Pt5O8 (F-43m)

Pt5O8 was derived from Ni5O8 (F-43m; itself a constructed crystal) by replacing Ni by Pt.

We optimised the atoms and lattice with plane-wave r2SCAN in our DFT code, keeping the symmetry. We then ran the hybrid HSE06 (VASP) on the result. For comparison we relaxed it with PBEsol (our DFT code) and the machine-learned potential PET-OMat-S.

Computing times, on virtual CPUs of a shared AMD EPYC server
Method | k-points | One run
r2SCAN (our DFT code) | 7×7×7 | 62 s on 1 CPU
r2SCAN (VASP) | 7×7×7 | not given
PBEsol (our DFT code) | 7×7×7 | 38 s on 1 CPU
r2SCAN+rVV10 (our DFT code) | 7×7×7 | 45 s on 1 CPU
MVS (VASP) | 7×7×7 | not given
HSE06 (VASP) | 6×6×6 | not given
PET-OMat-S | n/a | under 1 s on 1 CPU
One run is the wall time to compute the 13-atom cell from scratch, at fixed geometry with those k-points, plus any analysis of its bands, orbitals and charges, which differs between methods. HSE06 (VASP) takes its exact exchange from every second k-point along each axis.

A machine-learned potential finds that this structure, once disturbed, distorts and gains at least 24 meV per atom. Spin-orbit coupling is left out of the properties listed below, though the crystal holds Pt.

data_Pt5O8
_symmetry_space_group_name_H-M 'F-43m'
_symmetry_Int_Tables_number 216
_cell_length_a 8.872
_cell_length_b 8.872
_cell_length_c 8.872
_cell_angle_alpha 90
_cell_angle_beta 90
_cell_angle_gamma 90
loop_
_atom_site_label
_atom_site_fract_x
_atom_site_fract_y
_atom_site_fract_z
O1 0.143 0.143 0.143
O2 0.1042 0.1042 0.6042
Pt1 0 0 0
Pt2 0.1247 0.1247 0.3753

At 0 K, PET-OMat-S finds it unstable, with imaginary vibration at the zone centre (down to 42i cm⁻¹).

Band gap (eV): r2SCAN gives 0.26, HSE06 gives 0.71, PBEsol gives 0.16
Formation energy (eV/atom): r2SCAN gives −0.259, PBEsol gives −0.224
Volume per atom (Å³): r2SCAN gives 13.43, PBEsol gives 13.30, PET-OMat-S gives 13.97